Relaxed crystal structures

Si5P6H14 (I213), relaxed in r2SCAN:
{"group": "I2_13", "cell": {"a": 19.466}, "sites": [["Si", "8a", 0.1343, 0.1343, 0.1343], ["Si", "12b", 0.1424, 0, 0.25], ["P", "24c", 0.2124, 0.0639, 0.1835], ["H", "8a", 0.0902, 0.0902, 0.0902], ["H", "24c", 0.232, 0.1107, 0.2359], ["H", "24c", 0.0984, 0.0399, 0.2976]]}

Si3B3P3H16 (I212121), relaxed in r2SCAN:
{"group": "I2_12_12_1", "cell": {"a": 19.748, "b": 15.11, "c": 13.909}, "sites": [["P", "8d", 0.1408, 0.0778, 0.168], ["P", "4b", 0.25, 0.0884, 0], ["B", "4a", 0.1937, 0, 0.25], ["B", "8d", 0.1919, 0.1561, 0.084], ["Si", "8d", 0.0689, 0.1636, 0.2524], ["Si", "4c", 0, 0.25, 0.1533], ["H", "8d", 0.0951, 0.0277, 0.1119], ["H", "8d", 0.2274, 0.0473, 0.3008], ["H", "8d", 0.2272, 0.2015, 0.1344], ["H", "8d", 0.1536, 0.1976, 0.0341], ["H", "8d", 0.2891, 0.0279, 0.0535], ["H", "8d", 0.112, 0.2192, 0.3154], ["H", "8d", 0.0256, 0.1065, 0.3139], ["H", "8d", 0.0416, 0.309, 0.0919]]}

Si6B7P7H36 (R3), relaxed in r2SCAN:
{"group": "R3", "cell": {"a": 22.991, "c": 16.223}, "sites": [["P", "3a", 0, 0, 0], ["P", "9b", 0.2419, -0.0094, -0.0233], ["P", "9b", 0.3335, 0.0426, 0.1408], ["B", "3a", 0, 0, 0.1212], ["B", "9b", 0.3317, 0.0435, 0.0219], ["B", "9b", 0.4201, 0.0996, 0.1907], ["Si", "9b", 0.0729, -0.0272, -0.0564], ["Si", "9b", 0.1704, 0.0233, 0.0239], ["H", "9b", 0.054, 0.0472, 0.1399], ["H", "9b", 0.0409, -0.1015, -0.0531], ["H", "9b", 0.0853, -0.0043, -0.1432], ["H", "9b", 0.2053, 0.0974, 0.0156], ["H", "9b", 0.1546, 0.004, 0.1116], ["H", "9b", 0.2113, -0.0758, 0.0073], ["H", "9b", 0.353, 0.1005, -0.0005], ["H", "9b", 0.3649, 0.0196, -0.0017], ["H", "9b", 0.4579, 0.0811, 0.1668], ["H", "9b", 0.4373, 0.1566, 0.1716], ["H", "9b", 0.2863, 0.0583, 0.1738], ["H", "9b", 0.3054, -0.0238, 0.1699]]}

Si6B7P7H36 (C2), relaxed in r2SCAN:
{"group": "C2", "cell": {"a": 20.683, "b": 19.624, "c": 16.298, "beta": 124.41}, "sites": [["P", "4c", 0.0784, 0.1408, -0.0019], ["P", "4c", 0.1073, 0.25, -0.1226], ["P", "4c", 0.1188, 0.3588, -0.2593], ["P", "2b", 0, 0.3567, 0.5], ["B", "2a", 0, 0.1938, 0], ["B", "4c", 0.1567, 0.1928, -0.0058], ["B", "4c", 0.1764, 0.3092, -0.1341], ["B", "4c", 0.0594, 0.304, -0.3792], ["Si", "4c", 0.1443, 0.0692, 0.1285], ["Si", "4c", 0.2304, -0.0012, 0.1178], ["Si", "4c", 0.2936, -0.0719, 0.2575], ["H", "4c", 0.0418, 0.0945, -0.0823], ["H", "4c", 0.035, 0.2278, 0.0747], ["H", "4c", 0.1894, 0.2291, 0.0664], ["H", "4c", 0.2001, 0.1546, -0.0104], ["H", "4c", 0.0464, 0.2884, -0.1306], ["H", "4c", 0.0625, 0.2096, -0.2086], ["H", "4c", 0.2236, 0.274, -0.1352], ["H", "4c", 0.2052, 0.3487, -0.0657], ["H", "4c", 0.0686, 0.4066, -0.2573], ["H", "4c", 0.1051, 0.2691, -0.3838], ["H", "4c", 0.0123, 0.2712, -0.3745], ["H", "4c", 0.0484, 0.4035, 0.4931], ["H", "4c", 0.1867, 0.1131, 0.2182], ["H", "4c", 0.0875, 0.0264, 0.1336], ["H", "4c", 0.2899, 0.0401, 0.1166], ["H", "4c", 0.1851, -0.0422, 0.0254], ["H", "4c", 0.2373, -0.1172, 0.2599], ["H", "4c", 0.3342, -0.0293, 0.349]]}

Si6B7P7H36 (R3m), relaxed in r2SCAN:
{"group": "R3m", "cell": {"a": 20.338, "c": 7.5}, "sites": [["B", "3a", 0, 0, 0], ["B", "18c", -0.1609, -0.002, -0.0024], ["P", "3a", 0, 0, -0.2562], ["P", "9b", 0.0535, -0.0535, 0.0731], ["P", "9b", -0.1052, 0.1052, 0.0657], ["Si", "9b", -0.1196, 0.1196, 0.357], ["Si", "9b", -0.162, 0.162, -0.0695], ["H", "9b", -0.0361, 0.0361, -0.335], ["H", "9b", 0.0498, -0.0498, 0.261], ["H", "18c", -0.1615, -0.004, -0.1637], ["H", "18c", -0.2236, -0.0336, 0.0611], ["H", "9b", -0.0834, 0.0834, 0.4584], ["H", "18c", 0.2826, 0.2014, 0.4007], ["H", "9b", -0.1542, 0.1542, -0.2635], ["H", "18c", 0.3667, 0.2432, -0.0191]]}

Si6B7P7H36 (P2), relaxed in r2SCAN:
{"group": "P2", "cell": {"a": 11.21, "b": 8.554, "c": 17.014, "beta": 123.28}, "sites": [["P", "2e", 0.1423, 0.2816, -0.0041], ["P", "2e", 0.179, 0.5172, -0.1375], ["P", "2e", 0.2166, 0.7491, -0.2726], ["P", "1b", 0, 0.747, 0.5], ["B", "1a", 0, 0.4041, 0], ["B", "2e", 0.2738, 0.3969, -0.0229], ["B", "2e", 0.3096, 0.6354, -0.1546], ["B", "2e", 0.0999, 0.6258, -0.3857], ["Si", "2e", 0.2819, 0.1443, 0.1294], ["Si", "2e", 0.464, 0.0139, 0.128], ["Si", "2e", 0.6046, -0.1232, 0.2691], ["H", "2e", 0.0767, 0.1616, -0.072], ["H", "2e", 0.0642, 0.4823, 0.0705], ["H", "2e", 0.3357, 0.4877, 0.0414], ["H", "2e", 0.3526, 0.3073, -0.0274], ["H", "2e", 0.0734, 0.6147, -0.143], ["H", "2e", 0.0911, 0.4209, -0.2158], ["H", "2e", 0.3885, 0.5429, -0.1569], ["H", "2e", 0.3708, 0.7255, -0.0899], ["H", "2e", 0.1358, 0.874, -0.2704], ["H", "2e", 0.1782, 0.5363, -0.3909], ["H", "2e", 0.0094, 0.5605, -0.3802], ["H", "2e", 0.0917, 0.8544, 0.4958], ["H", "2e", 0.3401, 0.2611, 0.2063], ["H", "2e", 0.1929, 0.0312, 0.1419], ["H", "2e", 0.5556, 0.128, 0.1193], ["H", "2e", 0.3988, -0.0957, 0.0473], ["H", "2e", 0.5217, -0.2458, 0.2804], ["H", "2e", 0.6647, -0.0143, 0.3503]]}
